Relaxed crystal structures

HfAg (P4/nmm), relaxed in r2SCAN:
{"group": "P4/nmm", "origin": 2, "cell": {"a": 3.111, "c": 8.146}, "sites": [["Hf", "2c", 0.25, 0.25, 0.1282], ["Ag", "2c", 0.25, 0.25, 0.6151]]}

AgAu (P4/nmm), relaxed in r2SCAN:
{"group": "P4/nmm", "origin": 2, "cell": {"a": 2.889, "c": 8.329}, "sites": [["Au", "2c", 0.25, 0.25, 0.1275], ["Ag", "2c", 0.25, 0.25, 0.6241]]}

TiHg (P4/nmm), relaxed in PBEsol:
{"group": "P4/nmm", "origin": 2, "cell": {"a": 2.918, "c": 8.651}, "sites": [["Ti", "2c", 0.25, 0.25, 0.1114], ["Hg", "2c", 0.25, 0.25, 0.6398]]}

PdAg (P4/nmm), relaxed in PBEsol:
{"group": "P4/nmm", "origin": 2, "cell": {"a": 2.79, "c": 7.972}, "sites": [["Pd", "2c", 0.25, 0.25, 0.1196], ["Ag", "2c", 0.25, 0.25, 0.6307]]}

ZnAl (P4/nmm), relaxed in PBEsol:
{"group": "P4/nmm", "origin": 2, "cell": {"a": 2.796, "c": 7.752}, "sites": [["Al", "2c", 0.25, 0.25, 0.1342], ["Zn", "2c", 0.25, 0.25, 0.6174]]}

MgAl (P4/nmm), relaxed in PBEsol:
{"group": "P4/nmm", "origin": 2, "cell": {"a": 3.01, "c": 8.467}, "sites": [["Al", "2c", 0.25, 0.25, 0.1096], ["Mg", "2c", 0.25, 0.25, 0.641]]}

AgAl (P4/nmm), relaxed in r2SCAN:
{"group": "P4/nmm", "origin": 2, "cell": {"a": 2.845, "c": 8.16}, "sites": [["Al", "2c", 0.25, 0.25, 0.1224], ["Ag", "2c", 0.25, 0.25, 0.6357]]}

GaAl (P4/nmm), relaxed in PBEsol:
{"group": "P4/nmm", "origin": 2, "cell": {"a": 2.866, "c": 8.199}, "sites": [["Al", "2c", 0.25, 0.25, 0.1204], ["Ga", "2c", 0.25, 0.25, 0.6314]]}
